Relaxed structures: Zn(0001) on SrF2(111) (fluorite structure)

The metal film is strained to fit the substrate, and the learned potential PET-MAD placed it. DFT then relaxed the substrate's upper half and the film's two nearest planes, with the rest of the film rigid.

The interface (18 F, 9 Sr and 28 Zn atoms), relaxed in r2SCAN+rVV10:
55
Lattice="6.1129 3.5293 0 -6.1129 3.5293 0 0 0 29.204" pbc="T T F"
F -4.069 2.352 5.5
F 0.007 2.352 5.5
F -2.031 5.881 5.5
Sr -2.033 1.176 6.324
Sr -4.071 4.706 6.324
Sr 0.004 4.706 6.324
F -6.107 3.53 7.172
F -2.032 3.53 7.172
F 2.043 3.53 7.172
F -2.036 1.176 8.812
F -4.074 4.705 8.812
F 0.002 4.705 8.812
Sr 0 0 9.662
Sr -2.038 3.529 9.662
Sr 2.038 3.529 9.662
F -0.01 2.359 10.516
F -2.023 5.889 10.514
F 2.04 5.866 10.514
F -2.071 3.55 12.154
F 2.043 3.476 12.156
F -6.061 3.552 12.157
Sr -0.018 2.364 13.002
Sr 2.046 5.846 12.996
Sr -2.002 5.895 12.996
F -2.031 1.173 13.705
F 0.007 4.702 13.71
F -4.052 4.697 13.941
Zn -3.966 4.661 16.122
Zn 1.289 3.634 16.648
Zn -1.35 4.156 16.62
Zn 0.418 6.179 16.636
Zn -0.449 1.626 16.675
Zn -3.086 2.16 16.654
Zn 3.889 3.13 16.665
Zn 0.732 0.615 18.972
Zn -1.908 1.119 18.953
Zn 2.455 2.614 18.976
Zn -0.152 3.133 18.979
Zn -2.787 3.652 18.974
Zn 1.587 5.161 18.971
Zn -1.039 5.651 18.974
Zn -0.448 1.629 21.255
Zn -3.068 2.133 21.255
Zn 3.918 3.142 21.255
Zn 1.298 3.646 21.255
Zn -1.321 4.15 21.255
Zn -3.941 4.654 21.255
Zn 0.425 6.167 21.255
Zn 0.716 0.621 23.625
Zn -1.904 1.125 23.625
Zn 2.463 2.637 23.625
Zn -0.157 3.142 23.625
Zn -2.777 3.646 23.625
Zn 1.589 5.158 23.625
Zn -1.03 5.662 23.625

The substrate's slab alone (18 F and 9 Sr atoms), relaxed in r2SCAN+rVV10:
27
Lattice="6.1129 3.5293 0 -6.1129 3.5293 0 0 0 29.204" pbc="T T F"
F -4.069 2.352 5.5
F 0.007 2.352 5.5
F -2.031 5.881 5.5
Sr -2.033 1.176 6.324
Sr -4.071 4.706 6.324
Sr 0.004 4.706 6.324
F -6.107 3.53 7.172
F -2.032 3.53 7.172
F 2.043 3.53 7.172
F -2.036 1.176 8.812
F -4.074 4.705 8.812
F 0.002 4.705 8.812
Sr 0 0 9.662
Sr -2.038 3.529 9.662
Sr 2.038 3.529 9.662
F -4.074 2.353 10.514
F 0.001 2.353 10.514
F 4.077 2.353 10.514
F -2.036 3.525 12.153
F 2.039 3.525 12.153
F 0.002 7.055 12.153
Sr -0.001 2.35 13.002
Sr -2.038 5.88 13.002
Sr 2.037 5.88 13.002
F -4.075 4.703 13.824
F 0 4.703 13.824
F 4.075 4.703 13.824

The strained film alone (28 Zn atoms), relaxed in r2SCAN+rVV10:
28
Lattice="6.1129 3.5293 0 -6.1129 3.5293 0 0 0 29.204" pbc="T T F"
Zn -0.446 1.63 16.19
Zn -3.065 2.134 16.19
Zn 3.921 3.142 16.19
Zn 1.301 3.646 16.19
Zn -1.319 4.151 16.19
Zn -3.939 4.655 16.19
Zn 0.428 6.167 16.19
Zn 0.727 0.618 18.56
Zn -1.893 1.122 18.56
Zn 2.474 2.635 18.56
Zn -0.146 3.139 18.56
Zn -2.766 3.643 18.56
Zn 1.6 5.156 18.56
Zn -1.019 5.66 18.56
Zn -0.439 1.626 20.86
Zn -3.059 2.13 20.86
Zn 3.927 3.138 20.86
Zn 1.308 3.643 20.86
Zn -1.312 4.147 20.86
Zn -3.932 4.651 20.86
Zn 0.434 6.163 20.86
Zn 0.725 0.617 23.23
Zn -1.894 1.122 23.23
Zn 2.472 2.634 23.23
Zn -0.148 3.138 23.23
Zn -2.768 3.643 23.23
Zn 1.599 5.155 23.23
Zn -1.021 5.659 23.23
